Relaxed structures: P63/mmc Ti3AlC2(0001) on P63mc GaN(10-10)

2 cells of Ti3AlC2(0001) on 1 of GaN(10-10), with [11-20] along [1-210]; the film is strained by +3.8% and −2.4% in the plane and −0.2% along its normal. The learned potential PET-MAD placed the film on the substrate, for up to three pairs of terminations. DFT then relaxed up to 6 Å on each side of the interface, with the rest of the substrate held and the rest of the film rigid, and the same atoms of each slab alone.

The interface (4 Al, 8 C, 14 Ga, 14 N and 12 Ti atoms), relaxed in r2SCAN+rVV10:
52
Lattice="3.1824 0 0 0 5.1828 0 0 0 50.4" pbc="T T F"
N 0.001 3.224 7.362
Ga 3.181 5.015 7.626
N 1.591 0.658 8.241
Ga 1.593 2.605 8.167
N 1.592 3.223 10.087
Ga 1.59 5.163 10.141
N 3.181 0.646 11.005
Ga 0.001 2.606 10.995
Ga 0 0 12.843
N 0 3.23 12.843
N 1.591 0.639 13.762
Ga 1.591 2.591 13.762
Ga 1.591 0 15.599
N 1.591 3.23 15.599
N 0 0.639 16.518
Ga 0 2.591 16.518
Ga 0 0 18.355
N 0 3.23 18.355
N 1.591 0.639 19.274
Ga 1.591 2.591 19.274
N 1.591 3.231 21.101
Ga 1.591 5.181 21.114
N 0 0.638 22.032
Ga 0 2.583 22.007
N 3.182 3.238 23.827
Ga 0 0.001 23.878
N 1.591 0.6 24.81
Ga 1.591 2.619 24.787
Ti 1.591 0.884 26.824
Ti 3.182 3.472 26.918
C 3.182 1.748 27.899
C 1.591 4.338 27.938
Ti 3.182 0.017 29.211
Ti 1.591 2.606 29.23
C 1.591 0.88 30.497
C 3.182 3.472 30.508
Ti 3.182 1.73 31.573
Ti 1.591 4.321 31.573
Al 1.59 2.584 33.855
Al 3.181 5.176 33.855
Ti 3.182 1.731 36.137
Ti 1.591 4.322 36.137
C 1.59 0.878 37.207
C 3.181 3.47 37.207
Ti 3.18 0.019 38.494
Ti 1.589 2.611 38.494
C 3.181 1.745 39.778
C 1.59 4.337 39.778
Ti 1.59 0.893 40.854
Ti 3.181 3.485 40.854
Al 0.003 0.073 43.088
Al 1.595 2.665 43.088

The strained slab of P63/mmc Ti3AlC2(0001) alone (4 Al, 8 C and 12 Ti atoms), relaxed in r2SCAN+rVV10:
24
Lattice="3.1824 0 0 0 5.1828 0 0 0 30.24" pbc="T T F"
Ti 1.589 0.868 7.021
Ti 3.181 3.459 7.021
C 3.18 1.713 8.023
C 1.589 4.304 8.023
Ti 1.589 2.577 9.354
Ti 3.181 5.168 9.354
C 1.589 0.849 10.631
C 3.181 3.441 10.631
Ti 3.181 1.699 11.7
Ti 1.589 4.291 11.7
Al 1.589 2.553 13.982
Al 3.18 5.145 13.982
Ti 3.181 1.7 16.264
Ti 1.59 4.291 16.264
C 1.589 0.847 17.334
C 3.18 3.439 17.334
Ti 1.588 2.58 18.621
Ti 3.179 5.171 18.621
C 3.18 1.714 19.905
C 1.589 4.306 19.905
Ti 1.589 0.863 20.981
Ti 3.18 3.454 20.981
Al 0.002 0.043 23.215
Al 1.593 2.634 23.215

The interface (4 Al, 8 C, 14 Ga, 14 N and 12 Ti atoms), relaxed in r2SCAN+rVV10:
52
Lattice="3.1824 0 0 0 5.1828 0 0 0 50.4" pbc="T T F"
N 0.001 3.224 7.362
Ga 3.181 5.015 7.626
N 1.591 0.658 8.241
Ga 1.593 2.605 8.167
N 1.592 3.223 10.087
Ga 1.59 5.163 10.141
N 3.181 0.646 11.005
Ga 0.001 2.606 10.995
Ga 0 0 12.844
N 0 3.23 12.844
N 1.591 0.639 13.762
Ga 1.591 2.591 13.762
Ga 1.591 0 15.6
N 1.591 3.23 15.6
N 0 0.639 16.518
Ga 0 2.591 16.518
Ga 0 0 18.356
N 0 3.23 18.356
N 1.591 0.639 19.274
Ga 1.591 2.591 19.274
N 1.589 3.231 21.102
Ga 1.589 5.182 21.116
N 3.18 0.637 22.043
Ga 3.18 2.586 22.007
N 3.178 3.242 23.829
Ga 3.178 0.012 23.893
N 1.587 0.647 24.821
Ga 1.587 2.618 24.797
Al 1.585 0.328 26.709
Al 3.172 3.198 26.969
Ti 3.173 4.907 29.015
Ti 1.581 2.292 29.073
C 3.172 1.444 30.141
C 1.581 4.037 30.124
Ti 1.581 0.578 31.408
Ti 3.172 3.178 31.409
C 1.581 2.307 32.704
C 3.172 4.898 32.704
Ti 3.173 1.455 33.773
Ti 1.582 4.046 33.773
Al 1.581 0.601 36.056
Al 3.172 3.193 36.056
Ti 3.172 1.455 38.339
Ti 1.581 4.046 38.339
C 1.583 2.307 39.402
C 3.174 4.898 39.402
Ti 1.582 0.575 40.678
Ti 3.173 3.166 40.678
C 3.171 1.432 41.998
C 1.58 4.024 41.998
Ti 1.58 2.276 43.016
Ti 3.171 4.868 43.016

The strained slab of P63/mmc Ti3AlC2(0001) alone (4 Al, 8 C and 12 Ti atoms), relaxed in r2SCAN+rVV10:
24
Lattice="3.1824 0 0 0 5.1828 0 0 0 30.24" pbc="T T F"
Al 1.574 0.519 7.026
Al 3.165 3.111 7.026
Ti 1.573 2.286 9.243
Ti 3.164 4.877 9.243
C 3.164 1.431 10.331
C 1.573 4.022 10.331
Ti 1.573 0.568 11.609
Ti 3.164 3.16 11.609
C 1.572 2.293 12.905
C 3.163 4.885 12.905
Ti 3.165 1.442 13.973
Ti 1.573 4.033 13.973
Al 1.573 0.588 16.256
Al 3.164 3.179 16.256
Ti 3.164 1.442 18.539
Ti 1.573 4.033 18.539
C 1.574 2.293 19.603
C 3.166 4.885 19.603
Ti 1.573 0.561 20.878
Ti 3.164 3.153 20.878
C 3.163 1.419 22.198
C 1.572 4.01 22.198
Ti 1.571 2.263 23.217
Ti 3.163 4.854 23.217
